Relaxed structures from a DFT study of an adlayer of cod on Al/Ir-terminated IrAl(110)

They can include metastable forms and reference structures, such as a clean host or a free molecule. Learned potentials proposed many of the starting structures, and made any amorphous part.

A slab (Al56C32H48Ir56), relaxed in rev-vdW-DF2 with the first 56 atoms held:
192
Lattice="14.7277 0 0 -4.9092 12.1497 0 0 0 27.5" pbc="T T F"
Al 3.682 0 6
Al 11.046 0 6
Ir 1.227 0.868 6
Ir 8.591 0.868 6
Al 6.137 1.736 6
Al 13.5 1.736 6
Ir 3.682 2.603 6
Ir 11.046 2.603 6
Al 1.227 3.471 6
Al 8.591 3.471 6
Ir -1.227 4.339 6
Ir 6.137 4.339 6
Al 3.682 5.207 6
Al 11.046 5.207 6
Ir 1.227 6.075 6
Ir 8.591 6.075 6
Al -1.227 6.943 6
Al 6.137 6.943 6
Ir 3.682 7.811 6
Ir 11.046 7.811 6
Al 1.227 8.678 6
Al 8.591 8.678 6
Ir -1.227 9.546 6
Ir 6.137 9.546 6
Al -3.682 10.414 6
Al 3.682 10.414 6
Ir 1.227 11.282 6
Ir 8.591 11.282 6
Al 0 0 8.126
Al 7.364 0 8.126
Ir 4.909 0.868 8.126
Ir 12.273 0.868 8.126
Al 2.455 1.736 8.126
Al 9.819 1.736 8.126
Ir 0 2.603 8.126
Ir 7.364 2.603 8.126
Al 4.909 3.471 8.126
Al 12.273 3.471 8.126
Ir 2.455 4.339 8.126
Ir 9.819 4.339 8.126
Al 0 5.207 8.126
Al 7.364 5.207 8.126
Ir -2.455 6.075 8.126
Ir 4.909 6.075 8.126
Al 2.455 6.943 8.126
Al 9.819 6.943 8.126
Ir 0 7.811 8.126
Ir 7.364 7.811 8.126
Al -2.455 8.678 8.126
Al 4.909 8.678 8.126
Ir 2.455 9.546 8.126
Ir 9.819 9.546 8.126
Al 0 10.414 8.126
Al 7.364 10.414 8.126
Ir -2.455 11.282 8.126
Ir 4.909 11.282 8.126
Ir 1.201 0.915 10.22
Ir 8.565 0.916 10.219
Ir 3.682 2.603 10.183
Ir 11.046 2.603 10.183
Ir -1.201 4.29 10.219
Ir 6.163 4.291 10.219
Al 3.681 5.208 10.226
Al 11.045 5.208 10.227
Ir 1.196 6.116 10.223
Ir 8.56 6.116 10.223
Ir 3.654 7.855 10.221
Ir 11.018 7.854 10.221
Ir -1.2 9.502 10.221
Ir 6.164 9.502 10.221
Ir 1.259 11.241 10.224
Ir 8.623 11.241 10.224
Al -1.227 12.148 10.227
Al 6.138 12.148 10.228
Al 6.136 1.733 10.282
Al 13.5 1.733 10.283
Al 1.228 3.474 10.282
Al 8.592 3.474 10.282
Al -1.231 6.938 10.293
Al 6.132 6.938 10.293
Al 1.227 8.678 10.335
Al 8.591 8.678 10.336
Al -3.678 10.418 10.293
Al 3.686 10.419 10.293
Ir 4.896 0.841 12.246
Ir 12.26 0.841 12.247
Ir 2.47 4.366 12.245
Ir 9.833 4.366 12.245
Ir 4.875 6.038 12.25
Ir 12.239 6.038 12.251
Ir -2.42 11.316 12.251
Ir 4.943 11.317 12.251
Al 0.022 0.011 12.365
Al 7.385 0.013 12.364
Al 2.493 1.748 12.44
Al 9.857 1.748 12.44
Al 4.87 3.457 12.441
Al 12.234 3.456 12.441
Al -0.019 5.196 12.36
Al 7.345 5.197 12.36
Al 2.482 6.926 12.396
Al 9.846 6.925 12.396
Al -2.454 8.677 12.377
Al 4.908 8.678 12.376
Al -0.027 10.43 12.397
Al 7.337 10.43 12.398
Ir -0.007 7.814 12.516
Ir 7.354 7.816 12.516
Ir 2.459 9.54 12.515
Ir 9.825 9.537 12.514
Ir 0.003 2.606 12.581
Ir 7.366 2.607 12.582
C 0.402 7.016 14.548
C 7.744 7.018 14.548
C 2.043 10.336 14.545
C 9.422 10.325 14.549
H -0.116 6.047 14.63
H 7.212 6.057 14.631
H 2.56 11.305 14.627
H 9.952 11.286 14.634
C -0.712 2.548 14.677
C 6.648 2.548 14.677
C 0.715 2.682 14.681
C 8.075 2.683 14.681
H 2.336 6.117 14.674
H 9.66 6.089 14.682
C -0.501 8.125 14.656
C 6.855 8.14 14.656
C 2.947 9.228 14.658
C 10.313 9.205 14.654
H 0.111 11.239 14.67
H 7.495 11.24 14.665
H -1.542 7.792 14.769
H 5.809 7.821 14.767
H -3.371 9.527 14.77
H 3.988 9.561 14.772
H 6.289 1.528 14.855
H 13.656 1.528 14.856
H 1.09 3.701 14.857
H 8.449 3.701 14.859
H -1.506 4.575 14.979
H 5.849 4.574 14.978
H 2.639 1.761 15.12
H 10 1.762 15.117
H 1.283 0.635 15.158
H 8.643 0.636 15.159
C 1.747 6.872 15.238
C 9.085 6.859 15.241
C 0.698 10.482 15.235
C 8.077 10.484 15.235
H 4.72 3.271 15.341
H 12.087 3.275 15.336
C 1.574 1.669 15.407
C 8.936 1.67 15.406
C 5.785 3.561 15.412
C 13.153 3.561 15.411
C 2.675 8.047 15.584
C 10.036 8.021 15.575
C -0.234 9.309 15.579
C 7.141 9.317 15.583
H 11.01 7.539 15.776
H 3.652 7.581 15.805
H -1.213 9.779 15.787
H 6.169 9.792 15.806
H 1.535 6.358 16.199
H 8.865 6.359 16.207
H 0.911 10.999 16.193
H 8.289 11.005 16.191
H 2.343 8.492 16.541
H 9.728 8.465 16.54
H 0.087 8.869 16.542
H 7.471 8.869 16.539
C 1.457 1.894 16.94
C 8.822 1.897 16.939
C -1.139 3.615 16.901
C 6.226 3.619 16.901
H 7.19 4.152 16.948
H -0.174 4.148 16.952
H 1.676 2.958 17.148
H 9.043 2.96 17.145
H 2.249 1.308 17.435
H 9.615 1.311 17.433
C 0.117 1.503 17.507
C 7.483 1.508 17.51
C 13.727 2.245 17.505
C 6.365 2.251 17.508
H 5.495 4.221 17.467
H 12.857 4.216 17.466
H 0.057 0.492 17.927
H 7.423 0.498 17.931
H 5.452 1.808 17.923
H 12.813 1.802 17.918

A slab (Al56C32H48Ir56), relaxed in rev-vdW-DF2 with the first 56 atoms held:
192
Lattice="14.7277 0 0 -4.9092 12.1497 0 0 0 27.5" pbc="T T F"
Al 3.682 0 6
Al 11.046 0 6
Ir 1.227 0.868 6
Ir 8.591 0.868 6
Al 6.137 1.736 6
Al 13.5 1.736 6
Ir 3.682 2.603 6
Ir 11.046 2.603 6
Al 1.227 3.471 6
Al 8.591 3.471 6
Ir -1.227 4.339 6
Ir 6.137 4.339 6
Al 3.682 5.207 6
Al 11.046 5.207 6
Ir 1.227 6.075 6
Ir 8.591 6.075 6
Al -1.227 6.943 6
Al 6.137 6.943 6
Ir 3.682 7.811 6
Ir 11.046 7.811 6
Al 1.227 8.678 6
Al 8.591 8.678 6
Ir -1.227 9.546 6
Ir 6.137 9.546 6
Al -3.682 10.414 6
Al 3.682 10.414 6
Ir 1.227 11.282 6
Ir 8.591 11.282 6
Al 0 0 8.126
Al 7.364 0 8.126
Ir 4.909 0.868 8.126
Ir 12.273 0.868 8.126
Al 2.455 1.736 8.126
Al 9.819 1.736 8.126
Ir 0 2.603 8.126
Ir 7.364 2.603 8.126
Al 4.909 3.471 8.126
Al 12.273 3.471 8.126
Ir 2.455 4.339 8.126
Ir 9.819 4.339 8.126
Al 0 5.207 8.126
Al 7.364 5.207 8.126
Ir -2.455 6.075 8.126
Ir 4.909 6.075 8.126
Al 2.455 6.943 8.126
Al 9.819 6.943 8.126
Ir 0 7.811 8.126
Ir 7.364 7.811 8.126
Al -2.455 8.678 8.126
Al 4.909 8.678 8.126
Ir 2.455 9.546 8.126
Ir 9.819 9.546 8.126
Al 0 10.414 8.126
Al 7.364 10.414 8.126
Ir -2.455 11.282 8.126
Ir 4.909 11.282 8.126
Ir 1.196 0.906 10.224
Ir 8.589 0.874 10.187
Ir 3.712 2.564 10.224
Ir 11.046 2.602 10.19
Al 8.593 3.472 10.233
Ir 6.137 4.339 10.183
Al 3.683 5.208 10.232
Ir 1.228 6.076 10.19
Ir 8.56 6.114 10.223
Ir 3.684 7.806 10.185
Ir 11.075 7.771 10.224
Al 1.238 8.682 10.246
Ir -1.224 9.537 10.186
Ir 6.166 9.508 10.224
Al -3.683 10.413 10.231
Ir 1.198 11.323 10.225
Ir 8.587 11.29 10.186
Al 6.128 12.148 10.249
Al 6.141 1.735 10.309
Al 13.496 1.742 10.301
Al 1.226 3.473 10.298
Ir -1.228 4.338 10.268
Al 11.044 5.203 10.301
Al -1.225 6.935 10.299
Al 6.133 6.944 10.303
Al 8.593 8.682 10.303
Al 3.683 10.415 10.253
Al -1.229 12.144 10.303
Ir 12.232 0.852 12.276
Ir 7.418 2.631 12.271
Ir 9.751 4.323 12.26
Ir 2.523 4.353 12.256
Ir 4.857 6.054 12.266
Ir 0.043 7.828 12.271
Ir 2.444 9.565 12.257
Ir 9.869 9.566 12.263
Ir -2.508 11.26 12.262
Ir 4.921 11.269 12.259
Al 7.418 0.007 12.433
Al 2.476 1.723 12.368
Al 12.22 3.434 12.402
Al 4.952 3.483 12.434
Al 0.049 5.246 12.393
Al 7.33 5.197 12.437
Al 9.798 6.95 12.382
Al -2.437 8.69 12.435
Al 4.855 8.678 12.433
Al -0.022 10.402 12.404
Al 7.381 10.426 12.413
Al 9.793 12.138 12.435
Ir 4.932 0.867 12.506
Al 9.808 1.712 12.547
Ir 0.02 2.628 12.509
Ir 12.262 6.059 12.502
Al 2.467 6.972 12.535
Ir 7.338 7.806 12.497
C 0.473 1.831 14.534
C 5.422 0.231 14.573
C 4.595 1.405 14.63
C 0.064 3.203 14.64
C 12.331 5.472 14.624
C 11.872 6.831 14.551
C 7.581 7.218 14.622
C 6.865 8.463 14.557
H 1.554 1.67 14.683
H 1.974 4.252 14.669
H 10.797 6.946 14.747
H 6.485 0.427 14.795
H 5.79 8.352 14.761
H 3.558 1.176 14.906
H 6.053 2.996 14.91
H 10.39 4.569 14.944
H 8.632 7.326 14.933
H -1.019 7.945 14.919
H 0.593 10.231 14.926
H 9.726 11.906 14.937
H -0.952 3.315 15.027
H -1.357 5.384 14.96
H 5.878 5.922 14.955
H 8.462 9.881 14.963
H 11.717 3.414 15.08
H 7.447 5.096 15.114
H 6.82 10.56 15.128
H -1.034 10.954 15.071
H 13.336 0.944 15.192
H -2.506 8.892 15.159
C -0.305 0.779 15.305
C 1.05 4.171 15.282
C 11.43 4.458 15.307
H 0.639 5.196 15.339
C 6.915 6.045 15.32
C -2.056 7.89 15.299
C 7.435 9.659 15.305
C 0.039 11.123 15.276
C 5.124 2.621 15.375
H 4.389 3.446 15.351
H 2.105 2.791 16.56
C 1.442 3.661 16.695
H 1.226 0.737 16.832
C 0.125 0.829 16.798
H 6.397 1.65 16.828
C 5.458 2.227 16.845
C 11.502 4.651 16.847
C -2.023 7.528 16.811
C 7.48 9.329 16.826
C 0.276 11.264 16.805
C 6.912 6.286 16.856
H -1.318 6.689 16.94
H 8.335 8.655 16.998
H 1.33 11.554 16.961
H 12.565 4.629 17.14
H 2.034 4.441 17.203
H 7.943 6.528 17.164
H 11.031 3.776 17.323
C 5.964 7.366 17.306
C 6.212 8.685 17.315
H 0.157 10.269 17.263
H 9.541 12.083 17.3
H 5.658 3.147 17.419
H 6.65 5.337 17.352
C 10.84 5.906 17.353
C 11.356 7.145 17.353
H -1.612 8.383 17.373
H 7.682 10.257 17.386
C 4.258 0.087 17.485
C 4.378 1.424 17.518
C -0.327 2.059 17.544
C 0.253 3.27 17.526
H 4.97 7.029 17.622
H 5.409 9.359 17.631
H 9.826 5.778 17.745
H 10.732 7.963 17.734
H 3.607 1.991 18.049
H -1.521 11.795 17.985
H 13.495 1.942 18.148
H -0.206 4.066 18.122

A slab (Al56C32H48Ir56), relaxed in rev-vdW-DF2 with the first 56 atoms held:
192
Lattice="14.7277 0 0 -4.9092 12.1497 0 0 0 27.5" pbc="T T F"
Al 3.682 0 6
Al 11.046 0 6
Ir 1.227 0.868 6
Ir 8.591 0.868 6
Al 6.137 1.736 6
Al 13.5 1.736 6
Ir 3.682 2.603 6
Ir 11.046 2.603 6
Al 1.227 3.471 6
Al 8.591 3.471 6
Ir -1.227 4.339 6
Ir 6.137 4.339 6
Al 3.682 5.207 6
Al 11.046 5.207 6
Ir 1.227 6.075 6
Ir 8.591 6.075 6
Al -1.227 6.943 6
Al 6.137 6.943 6
Ir 3.682 7.811 6
Ir 11.046 7.811 6
Al 1.227 8.678 6
Al 8.591 8.678 6
Ir -1.227 9.546 6
Ir 6.137 9.546 6
Al -3.682 10.414 6
Al 3.682 10.414 6
Ir 1.227 11.282 6
Ir 8.591 11.282 6
Al 0 0 8.126
Al 7.364 0 8.126
Ir 4.909 0.868 8.126
Ir 12.273 0.868 8.126
Al 2.455 1.736 8.126
Al 9.819 1.736 8.126
Ir 0 2.603 8.126
Ir 7.364 2.603 8.126
Al 4.909 3.471 8.126
Al 12.273 3.471 8.126
Ir 2.455 4.339 8.126
Ir 9.819 4.339 8.126
Al 0 5.207 8.126
Al 7.364 5.207 8.126
Ir -2.455 6.075 8.126
Ir 4.909 6.075 8.126
Al 2.455 6.943 8.126
Al 9.819 6.943 8.126
Ir 0 7.811 8.126
Ir 7.364 7.811 8.126
Al -2.455 8.678 8.126
Al 4.909 8.678 8.126
Ir 2.455 9.546 8.126
Ir 9.819 9.546 8.126
Al 0 10.414 8.126
Al 7.364 10.414 8.126
Ir -2.455 11.282 8.126
Ir 4.909 11.282 8.126
Ir 1.201 0.915 10.219
Ir 8.565 0.916 10.22
Ir 3.682 2.603 10.183
Ir 11.046 2.603 10.183
Ir -1.2 4.29 10.22
Ir 6.163 4.291 10.219
Al 3.682 5.208 10.226
Al 11.046 5.208 10.227
Ir 1.196 6.116 10.223
Ir 8.56 6.116 10.223
Ir 3.654 7.855 10.221
Ir 11.019 7.854 10.221
Ir -1.199 9.501 10.221
Ir 6.164 9.502 10.221
Ir 1.259 11.241 10.224
Ir 8.623 11.241 10.224
Al -1.226 12.148 10.227
Al 6.138 12.148 10.228
Al 6.137 1.733 10.283
Al 13.501 1.732 10.283
Al 1.229 3.474 10.282
Al 8.592 3.474 10.283
Al -1.231 6.938 10.293
Al 6.133 6.938 10.293
Al 1.227 8.678 10.336
Al 8.591 8.678 10.336
Al -3.678 10.418 10.293
Al 3.686 10.419 10.293
Ir 4.896 0.841 12.246
Ir 12.261 0.841 12.247
Ir 2.471 4.366 12.245
Ir 9.835 4.366 12.246
Ir 4.875 6.039 12.25
Ir 12.24 6.038 12.251
Ir -2.42 11.316 12.25
Ir 4.944 11.317 12.251
Al 0.022 0.011 12.365
Al 7.386 0.013 12.365
Al 2.494 1.748 12.438
Al 9.858 1.749 12.44
Al 4.871 3.457 12.441
Al 12.235 3.456 12.443
Al -0.019 5.196 12.362
Al 7.345 5.197 12.36
Al 2.482 6.926 12.397
Al 9.847 6.925 12.396
Al -2.454 8.678 12.377
Al 4.908 8.678 12.377
Al -0.027 10.43 12.397
Al 7.337 10.43 12.398
Ir -0.008 7.814 12.517
Ir 7.355 7.816 12.516
Ir 2.46 9.539 12.515
Ir 9.825 9.537 12.516
Ir 0.004 2.605 12.583
Ir 7.367 2.607 12.582
C 7.747 7.017 14.549
C 2.046 10.334 14.546
H -0.129 6.051 14.633
H 7.216 6.056 14.631
C 0.394 7.017 14.55
C 9.423 10.324 14.551
H 2.567 11.301 14.628
H 9.953 11.286 14.636
C -0.702 2.533 14.681
C 6.65 2.554 14.678
C 0.724 2.679 14.681
C 8.077 2.685 14.681
H 2.323 6.111 14.68
H 9.665 6.091 14.68
C -0.505 8.13 14.658
C 6.857 8.138 14.657
C 2.947 9.223 14.658
C 10.314 9.205 14.656
H 0.115 11.239 14.666
H 7.498 11.24 14.67
H -1.547 7.803 14.769
H 5.812 7.819 14.768
H -3.369 9.526 14.772
H 3.988 9.553 14.773
H 6.287 1.536 14.857
H 13.674 1.511 14.857
H 1.091 3.7 14.861
H 8.454 3.703 14.856
H -1.507 4.554 14.996
H 5.855 4.583 14.973
H 1.31 0.634 15.148
H 2.658 1.771 15.107
H 10 1.759 15.117
H 8.639 0.638 15.165
C 1.738 6.87 15.241
C 9.089 6.858 15.24
C 0.701 10.484 15.234
C 8.079 10.482 15.238
H 4.725 3.284 15.344
C 1.595 1.67 15.399
C 8.936 1.672 15.409
H 12.096 3.245 15.35
C 13.159 3.538 15.423
C 5.791 3.572 15.411
C 2.673 8.042 15.583
C 10.037 8.021 15.578
C -0.231 9.313 15.581
C 7.142 9.316 15.584
H 11.011 7.54 15.781
H 3.649 7.571 15.798
H -1.207 9.784 15.796
H 6.169 9.791 15.805
H 1.524 6.362 16.205
H 8.87 6.355 16.205
H 0.913 11.005 16.191
H 8.293 11.001 16.196
H 2.348 8.487 16.542
H 9.725 8.465 16.542
H 0.095 8.871 16.542
H 7.469 8.868 16.541
C 1.485 1.89 16.933
C 8.825 1.905 16.941
C -1.127 3.587 16.912
C 6.236 3.635 16.898
H 7.203 4.165 16.94
H -0.167 4.129 16.962
H 1.695 2.954 17.143
H 9.05 2.967 17.143
H 2.285 1.31 17.423
H 9.616 1.317 17.436
C 0.152 1.484 17.505
C 7.486 1.522 17.515
C 13.754 2.216 17.51
C 6.371 2.27 17.512
H 5.509 4.243 17.463
H 12.865 4.178 17.483
H 0.103 0.472 17.922
H 7.422 0.515 17.941
H 5.457 1.833 17.93
H 12.846 1.762 17.924

A slab (Al56C32H48Ir56), relaxed in rev-vdW-DF2 with the first 56 atoms held:
192
Lattice="14.7277 0 0 -4.9092 12.1497 0 0 0 27.5" pbc="T T F"
Al 3.682 0 6
Al 11.046 0 6
Ir 1.227 0.868 6
Ir 8.591 0.868 6
Al 6.137 1.736 6
Al 13.5 1.736 6
Ir 3.682 2.603 6
Ir 11.046 2.603 6
Al 1.227 3.471 6
Al 8.591 3.471 6
Ir -1.227 4.339 6
Ir 6.137 4.339 6
Al 3.682 5.207 6
Al 11.046 5.207 6
Ir 1.227 6.075 6
Ir 8.591 6.075 6
Al -1.227 6.943 6
Al 6.137 6.943 6
Ir 3.682 7.811 6
Ir 11.046 7.811 6
Al 1.227 8.678 6
Al 8.591 8.678 6
Ir -1.227 9.546 6
Ir 6.137 9.546 6
Al -3.682 10.414 6
Al 3.682 10.414 6
Ir 1.227 11.282 6
Ir 8.591 11.282 6
Al 0 0 8.126
Al 7.364 0 8.126
Ir 4.909 0.868 8.126
Ir 12.273 0.868 8.126
Al 2.455 1.736 8.126
Al 9.819 1.736 8.126
Ir 0 2.603 8.126
Ir 7.364 2.603 8.126
Al 4.909 3.471 8.126
Al 12.273 3.471 8.126
Ir 2.455 4.339 8.126
Ir 9.819 4.339 8.126
Al 0 5.207 8.126
Al 7.364 5.207 8.126
Ir -2.455 6.075 8.126
Ir 4.909 6.075 8.126
Al 2.455 6.943 8.126
Al 9.819 6.943 8.126
Ir 0 7.811 8.126
Ir 7.364 7.811 8.126
Al -2.455 8.678 8.126
Al 4.909 8.678 8.126
Ir 2.455 9.546 8.126
Ir 9.819 9.546 8.126
Al 0 10.414 8.126
Al 7.364 10.414 8.126
Ir -2.455 11.282 8.126
Ir 4.909 11.282 8.126
Ir 1.197 0.906 10.224
Ir 8.589 0.874 10.188
Ir 3.713 2.564 10.224
Ir 11.047 2.601 10.191
Al 8.594 3.471 10.234
Ir 6.137 4.339 10.184
Al 3.684 5.208 10.231
Ir 1.229 6.075 10.189
Ir 8.56 6.112 10.221
Ir 3.685 7.807 10.185
Ir 11.076 7.771 10.223
Al 1.239 8.683 10.245
Ir -1.224 9.537 10.185
Ir 6.168 9.508 10.226
Al -3.682 10.414 10.23
Ir 1.199 11.323 10.225
Ir 8.587 11.289 10.188
Al 6.142 1.736 10.309
Al 13.496 1.741 10.304
Al 1.227 3.473 10.297
Ir -1.228 4.337 10.269
Al 11.046 5.203 10.302
Al -1.224 6.935 10.296
Al 6.134 6.946 10.302
Al 8.594 8.681 10.3
Al 3.684 10.416 10.254
Al -1.229 12.144 10.302
Al 6.128 12.148 10.251
Ir 12.232 0.85 12.28
Ir 7.42 2.633 12.272
Ir 9.754 4.322 12.261
Ir 2.525 4.354 12.255
Ir 4.858 6.059 12.265
Ir 0.044 7.827 12.268
Ir 2.443 9.566 12.256
Ir 9.87 9.563 12.259
Ir -2.508 11.259 12.262
Ir 4.921 11.27 12.262
Al 7.419 0.008 12.433
Al 2.477 1.723 12.37
Al 12.22 3.433 12.405
Al 4.954 3.484 12.433
Al 0.051 5.245 12.391
Al 7.332 5.199 12.44
Al 9.803 6.945 12.376
Al -2.437 8.69 12.434
Al 4.856 8.68 12.435
Al -0.023 10.402 12.4
Al 7.374 10.424 12.422
Al 9.793 12.138 12.433
Ir 4.932 0.866 12.505
Ir 0.022 2.629 12.509
Ir 12.268 6.063 12.506
Al 2.467 6.973 12.531
Ir 7.347 7.807 12.5
Al 9.809 1.712 12.552
C 0.485 1.843 14.535
C 5.44 0.234 14.57
C 4.581 1.386 14.629
C 0.056 3.21 14.64
C 12.329 5.489 14.63
C 11.923 6.865 14.554
C 7.565 7.157 14.611
C 7.012 8.483 14.578
H 1.568 1.701 14.686
H 1.956 4.274 14.671
H 6.497 0.46 14.793
H 10.855 7.028 14.756
H 5.938 8.519 14.807
H 3.55 1.127 14.904
H 6.003 3.004 14.918
H 8.626 7.121 14.904
H -0.921 7.911 14.883
H 8.794 9.678 14.925
H 0.666 10.236 14.923
H 9.767 11.912 14.939
H -0.962 3.309 15.024
H 10.362 4.65 14.968
H -1.361 5.364 14.958
H 5.719 6.076 14.961
H 11.657 3.458 15.105
H 7.175 5.06 15.073
H -0.98 10.917 15.063
H 13.361 0.932 15.193
H -2.366 8.91 15.158
H 7.267 10.557 15.188
C -0.278 0.782 15.307
C 1.031 4.189 15.281
C 11.4 4.511 15.326
H 0.614 5.212 15.333
C 6.771 6.065 15.305
C -1.951 7.893 15.287
C 7.765 9.578 15.318
C 0.088 11.113 15.271
C 5.079 2.612 15.379
H 4.329 3.423 15.351
H 2.098 2.829 16.569
C 1.423 3.689 16.698
C 0.149 0.84 16.799
H 1.252 0.766 16.836
H 6.366 1.668 16.839
C 6.84 6.266 16.844
C -1.898 7.527 16.797
C 7.834 9.205 16.827
C 0.312 11.259 16.801
C 5.414 2.224 16.851
C 11.488 4.711 16.865
H -1.231 6.655 16.909
H 8.591 8.411 16.94
H 1.357 11.581 16.964
H 7.904 6.338 17.128
H 2.002 4.479 17.207
H 12.551 4.635 17.151
H 10.976 3.862 17.348
H 6.448 5.356 17.326
C 6.078 7.464 17.35
H -1.433 8.361 17.349
H 0.22 10.26 17.259
H 9.58 12.089 17.302
H 5.59 3.147 17.427
C 10.897 6 17.376
C 11.476 7.211 17.367
C 6.512 8.735 17.365
H 8.195 10.078 17.397
C 4.262 0.055 17.477
C 4.348 1.395 17.514
C -0.324 2.063 17.544
C 0.237 3.283 17.526
H 5.061 7.267 17.706
H 5.827 9.509 17.728
H 9.885 5.926 17.789
H 10.902 8.06 17.758
H 3.558 1.942 18.04
H -1.509 11.738 17.967
H 13.497 1.932 18.145
H -0.235 4.072 18.121

A slab (Al56C40H60Ir56), relaxed in rev-vdW-DF2 with the first 56 atoms held:
212
Lattice="14.7277 0 0 -4.9092 12.1497 0 0 0 27.5" pbc="T T F"
Al 3.682 0 6
Al 11.046 0 6
Ir 1.227 0.868 6
Ir 8.591 0.868 6
Al 6.137 1.736 6
Al 13.5 1.736 6
Ir 3.682 2.603 6
Ir 11.046 2.603 6
Al 1.227 3.471 6
Al 8.591 3.471 6
Ir -1.227 4.339 6
Ir 6.137 4.339 6
Al 3.682 5.207 6
Al 11.046 5.207 6
Ir 1.227 6.075 6
Ir 8.591 6.075 6
Al -1.227 6.943 6
Al 6.137 6.943 6
Ir 3.682 7.811 6
Ir 11.046 7.811 6
Al 1.227 8.678 6
Al 8.591 8.678 6
Ir -1.227 9.546 6
Ir 6.137 9.546 6
Al -3.682 10.414 6
Al 3.682 10.414 6
Ir 1.227 11.282 6
Ir 8.591 11.282 6
Al 0 0 8.126
Al 7.364 0 8.126
Ir 4.909 0.868 8.126
Ir 12.273 0.868 8.126
Al 2.455 1.736 8.126
Al 9.819 1.736 8.126
Ir 0 2.603 8.126
Ir 7.364 2.603 8.126
Al 4.909 3.471 8.126
Al 12.273 3.471 8.126
Ir 2.455 4.339 8.126
Ir 9.819 4.339 8.126
Al 0 5.207 8.126
Al 7.364 5.207 8.126
Ir -2.455 6.075 8.126
Ir 4.909 6.075 8.126
Al 2.455 6.943 8.126
Al 9.819 6.943 8.126
Ir 0 7.811 8.126
Ir 7.364 7.811 8.126
Al -2.455 8.678 8.126
Al 4.909 8.678 8.126
Ir 2.455 9.546 8.126
Ir 9.819 9.546 8.126
Al 0 10.414 8.126
Al 7.364 10.414 8.126
Ir -2.455 11.282 8.126
Ir 4.909 11.282 8.126
Al 11.047 0.003 10.233
Ir 1.192 0.907 10.22
Ir 8.592 0.868 10.184
Ir 3.715 2.567 10.222
Ir 11.045 2.603 10.185
Al 8.594 3.47 10.229
Ir 6.14 4.334 10.182
Al 3.688 5.211 10.224
Ir 1.221 6.082 10.189
Ir 8.558 6.115 10.217
Ir 11.079 7.771 10.22
Ir 3.648 7.853 10.223
Ir -1.221 9.537 10.189
Ir 6.167 9.506 10.222
Al -3.683 10.413 10.222
Ir 8.586 11.286 10.184
Al 6.141 1.732 10.302
Al 13.492 1.74 10.303
Al 1.224 3.473 10.293
Ir -1.229 4.338 10.27
Al 11.043 5.202 10.297
Al -1.231 6.932 10.286
Al 6.13 6.942 10.295
Al 1.229 8.69 10.283
Al 8.591 8.68 10.297
Al 3.685 10.419 10.297
Ir 1.224 11.283 10.27
Al -1.227 12.148 10.296
Ir 2.525 4.352 12.248
Ir 12.221 0.849 12.276
Ir 7.419 2.628 12.268
Ir 9.745 4.327 12.254
Ir 4.858 6.06 12.256
Ir 0.004 7.813 12.28
Ir 9.871 9.568 12.25
Ir -2.527 11.272 12.251
Ir 4.979 11.303 12.255
Al 7.43 0.05 12.386
Al 2.458 1.733 12.351
Al 12.206 3.429 12.403
Al 4.947 3.493 12.442
Al 0.047 5.224 12.389
Al 7.321 5.202 12.423
Al 2.457 6.934 12.425
Al 9.813 6.943 12.355
Al -2.462 8.696 12.436
Al 4.923 8.678 12.375
Al -0.053 10.406 12.394
Al 7.394 10.431 12.444
Al 9.774 12.14 12.427
Ir 4.903 0.871 12.523
Ir 0.009 2.622 12.513
Ir 12.264 6.064 12.512
Ir 7.365 7.822 12.516
Ir 2.463 9.576 12.504
Al 9.821 1.741 12.566
C 0.433 1.798 14.534
C 2.948 8.762 14.518
C 5 0.246 14.628
C 4.647 1.637 14.607
C 0.036 3.173 14.649
C 12.345 5.458 14.626
C -2.764 6.841 14.581
C 7.752 7.068 14.554
C 2.474 10.114 14.638
H 1.51 1.618 14.689
H 1.944 4.22 14.693
H 8.835 6.981 14.733
C 7.253 8.41 14.661
H 4.032 8.662 14.677
H 9.038 9.655 14.717
H 3.594 1.843 14.839
H 6.567 2.642 14.83
H 10.905 7.021 14.809
H -0.89 7.931 14.791
H 6.041 0.075 14.914
H 7.261 4.96 14.875
H -1.342 5.305 14.925
H 1.16 7.594 14.943
H 4.42 11.027 14.878
H 9.644 11.883 14.916
H -0.983 3.285 15.027
H 6.211 8.47 15
H 1.448 10.178 15.019
H -0.648 10.381 15.033
H 8.01 0.019 15.107
H 11.606 3.439 15.064
H 10.366 4.692 15.054
H 2.679 6.69 15.12
H -1.89 11.63 15.052
H 13.274 0.94 15.159
H 5.933 6.095 15.21
C 14.355 0.756 15.288
C 5.581 2.599 15.331
H 5.169 3.625 15.318
C 1.021 4.129 15.304
C 11.416 4.494 15.341
C 7.027 5.96 15.291
C 2.206 7.675 15.287
C -1.87 7.846 15.3
H -2.328 8.851 15.275
C 8.147 9.439 15.34
C 3.4 11.121 15.3
C -0.839 11.428 15.333
H 0.605 5.151 15.376
H 7.606 10.394 15.471
H 9.381 8.093 16.491
H 2.075 2.734 16.568
C 1.415 3.603 16.711
H 8.605 5.884 16.746
H -0.985 6.504 16.75
C 8.654 8.894 16.702
H 1.136 0.662 16.824
C 0.04 0.785 16.784
H 6.418 1.211 16.765
C 5.791 2.118 16.794
C 7.504 5.95 16.767
C -1.635 7.397 16.766
C 2.222 8.02 16.803
C 3.429 10.893 16.836
C 11.623 4.616 16.877
C -0.639 11.517 16.872
H 1.523 8.856 16.973
H 12.694 4.445 17.073
H 0.428 11.326 17.083
H 2.015 4.375 17.224
H 7.146 5.021 17.24
C 4.126 9.624 17.248
H 9.213 9.695 17.215
H 2.392 10.901 17.213
H 6.367 2.883 17.34
H -1.075 8.187 17.295
C 3.602 8.39 17.263
H -1.198 10.685 17.335
H 3.936 11.755 17.299
H 9.426 12.047 17.275
H 11.088 3.778 17.356
H 1.837 7.156 17.372
C 3.847 0.659 17.526
C 4.505 1.829 17.513
C 0.231 3.214 17.55
C 11.181 5.907 17.519
C 11.816 7.09 17.495
H 4.26 7.558 17.536
H 5.181 9.728 17.517
C -0.375 2.015 17.55
C 7.071 7.123 17.61
C 7.569 8.37 17.6
H 4.046 2.675 18.037
H 11.346 7.93 18.018
H 2.902 0.625 18.077
H 10.243 5.863 18.082
H 13.452 1.908 18.165
H -0.203 4.004 18.173
H 6.26 6.919 18.317
H 7.129 9.093 18.296
